Relaxed surfaces of Li2CdGeS4 (I-4)

Miller indices refer to the conventional cell with roughly a = 5.7 Å, c = 10.7 Å. A slab's termination, or an adsorbate's site, needn't be the most stable one. Unless it was free, the lattice is the bulk crystal's, which may come from another functional.

A (101) slab (3 Cd, 3 Ge, 6 Li and 12 S atoms), relaxed in r2SCAN with the first 10 atoms held:
24
Lattice="5.6516 0 0 -2.8258 6.0797 0 0 0 28.6717" pbc="T T F"
Li 2.826 2.383 11.474
S 4.409 0.592 12.194
Cd 0 4.766 12.725
S 1.355 2.755 13.457
Ge 0 1.07 13.976
S -1.583 5.412 14.594
Li 2.826 3.453 15.227
S 4.296 1.6 15.658
Li 0 5.836 16.478
S 1.583 4.045 17.198
S -1.145 3.236 7.171
Cd 3.113 1.491 8.155
S 1.375 5.358 8.415
Ge 0.002 3.724 8.942
S 1.218 1.961 9.689
Li -2.788 6.005 10.139
S -1.353 4.192 10.712
Cd 0.06 2.075 17.61
S 1.39 0.087 18.501
Ge 2.826 4.489 18.984
S 4.063 2.688 19.534
Li 3.159 0.556 19.948
Li 0.095 3.518 20.834
S 1.794 5.031 20.853

A (110) slab (6 Cd, 6 Ge, 12 Li and 24 S atoms), relaxed in r2SCAN:
48
Lattice="7.9925 0 0 0 10.7661 0 0 0 26.3688" pbc="T T F"
S 5.956 3.629 7.133
S 1.964 9.256 7.204
Li 0.249 10.735 7.354
Cd 7.137 5.41 8.073
S 4.26 1.171 9.035
S 3.753 6.778 8.97
Ge 2.036 8.2 9.044
S 7.92 1.455 9.097
Ge 5.927 2.541 9.082
Li 2.224 2.38 9.443
S 7.984 7.119 9.448
Li 5.666 8.152 9.563
S 6.067 3.976 10.841
S 2.12 9.308 11.009
Li 3.963 0.089 11.131
Cd 3.998 5.465 11.109
Li 0.007 5.44 11.249
Cd 0.086 10.764 11.162
S 1.943 3.966 11.261
S 5.904 9.495 11.498
S 3.809 1.466 13.114
Ge 1.996 2.75 13.126
Li 5.966 2.763 13.114
S 0.152 1.512 13.206
S 7.841 6.895 13.163
Ge 5.997 8.133 13.242
S 4.183 6.849 13.255
Li 2.027 8.146 13.254
S 2.088 4.112 14.871
Li 7.985 0.057 15.12
S 6.049 9.349 15.108
Cd 7.907 5.381 15.206
Li 4.029 5.472 15.238
Cd 3.995 0.082 15.26
S 5.873 3.925 15.359
S 1.925 9.359 15.528
Li 2.327 2.769 16.806
S 0.008 1.736 16.92
Li 5.769 7.763 16.925
Ge 5.957 2.817 17.325
S 3.733 6.554 17.334
S 0.073 6.838 17.272
Ge 2.066 7.924 17.287
S 4.24 1.395 17.399
Cd 0.855 0.027 18.296
Li 7.743 5.352 19.015
S 6.029 3.873 19.165
S 2.037 9.012 19.235

A (101) slab (6 Cd, 6 Ge, 12 Li and 24 S atoms), relaxed in r2SCAN with the first 20 atoms held:
48
Lattice="6.7043 0 0 -1.9401 10.2501 0 0 0 29.392" pbc="T T F"
Li 0.97 2.665 12.194
Li 3.352 7.79 12.194
S 5.383 1.985 12.914
S 1.061 7.11 12.914
Cd 4.322 4.223 13.445
Cd 0 9.348 13.445
S 1.927 3.842 14.177
S 4.309 8.967 14.177
Ge 5.292 0.656 14.696
Ge 0.97 5.781 14.696
S 3.193 0.262 15.315
S 5.575 5.387 15.315
Li 1.94 2.214 15.947
Li 4.322 7.339 15.947
S 6.344 1.662 16.378
S 2.022 6.787 16.378
Li 5.292 3.772 17.198
Li 0.97 8.897 17.198
S 3.001 3.092 17.918
S -1.321 8.217 17.918
S 0.916 0.694 7.723
S 3.367 5.719 7.741
Li 3.148 1.308 7.795
Cd 2.401 7.689 8.821
Cd 0.155 2.722 8.909
S -0.086 7.74 8.935
S 4.379 2.65 9.195
Ge 3.412 4.635 9.628
Ge -0.971 9.645 9.577
S 3.586 9.372 10.182
S 1.305 4.286 10.355
Li -0.017 6.281 10.929
Li 4.297 1.043 11.05
S 1.956 0.487 11.227
S 4.41 5.661 11.301
Cd 6.233 0.16 18.51
Cd 2.003 5.312 18.607
S -0.451 4.967 19.11
S 1.869 10.052 19.068
Ge 2.959 1.787 19.759
Ge 5.318 6.906 19.756
S 0.767 1.477 20.257
S 3.254 6.488 20.406
Li 1.782 8.292 20.655
Li 5.932 3.319 20.814
S -0.336 7.702 21.494
S 3.891 2.433 21.552
Li -0.866 9.932 21.696

A (112) slab (4 Cd, 4 Ge, 8 Li and 16 S atoms), relaxed in r2SCAN with the first 12 atoms held:
32
Lattice="6.7043 0 0 0 7.9925 0 0 0 27.0368" pbc="T T F"
Cd 4.322 0 12.62
Ge 0.97 1.998 12.62
Li 4.322 3.996 12.62
Li 0.97 5.994 12.62
S 5.575 2.078 13.349
S 2.022 3.835 13.301
S 1.927 0.161 13.429
S 5.383 5.915 13.607
Li 1.94 0 15.828
Li 5.292 1.998 15.828
Cd 1.94 3.996 15.828
Ge 5.292 5.994 15.828
S 3.371 5.977 7.145
Ge 3.362 6.015 9.204
Li 6.674 7.936 9.418
Li 3.338 1.963 9.646
Cd 6.674 4.186 9.898
S 4.421 7.837 10.102
S 4.253 4.137 10.217
S 1.304 6.182 10.223
S 1.017 1.949 10.373
S 3.189 6.087 16.515
S 6.364 7.812 16.546
S 6.256 4.184 16.691
S 2.969 1.922 16.817
Cd 5.817 0.499 18.895
Li 3.159 5.945 18.934
Ge 2.763 2.058 19.069
Li 5.925 3.812 19.053
S 0.678 2.119 19.847
S 3.62 0.156 19.912
S 3.735 3.828 19.887

A (211) slab (5 Cd, 5 Ge, 10 Li and 20 S atoms), relaxed in r2SCAN with the first 14 atoms held:
40
Lattice="6.7043 0 0 -0.4419 10.4227 0 0 0 26.2737" pbc="T T F"
Li 5.292 5.161 11.087
S 6.622 0.863 11.292
Li 4.322 1.431 11.702
S 5.01 7.42 12.111
Ge 2.91 8.124 12.317
S 4.335 3.585 12.77
Cd 1.94 4.395 12.932
S 2.82 10.206 13.095
Li 0.97 0.665 13.547
S 1.858 6.79 13.753
Li 6.262 7.358 14.163
S 0.688 2.924 14.572
Ge 5.292 3.629 14.778
S 6.275 9.512 15.231
S 0.584 6.026 6.961
S 0.147 1.978 7.791
Ge 5.587 6.738 7.885
S 5.214 8.837 8.115
Cd 4.752 2.991 8.445
S 4.143 5.374 8.815
Li 3.005 9.553 8.893
Li 1.791 5.879 9.081
S 3.127 1.451 9.582
Ge 0.994 2.145 9.795
S 1.905 8 10.311
Cd 6.254 8.933 10.507
S 0.892 4.233 10.584
Cd 3.87 10.227 15.441
S 5.292 5.687 15.6
Li 2.978 6.48 15.929
S 4.155 2.276 16.13
Li 1.909 3.017 16.84
S 2.546 8.832 17.062
Ge 0.438 9.597 17.313
Cd 0.251 6.147 17.53
S 2.387 5.162 17.844
Li 5.448 1.765 18.029
S 0.946 1.151 18.214
Li 3.549 7.218 18.536
S 6.002 8.168 18.604
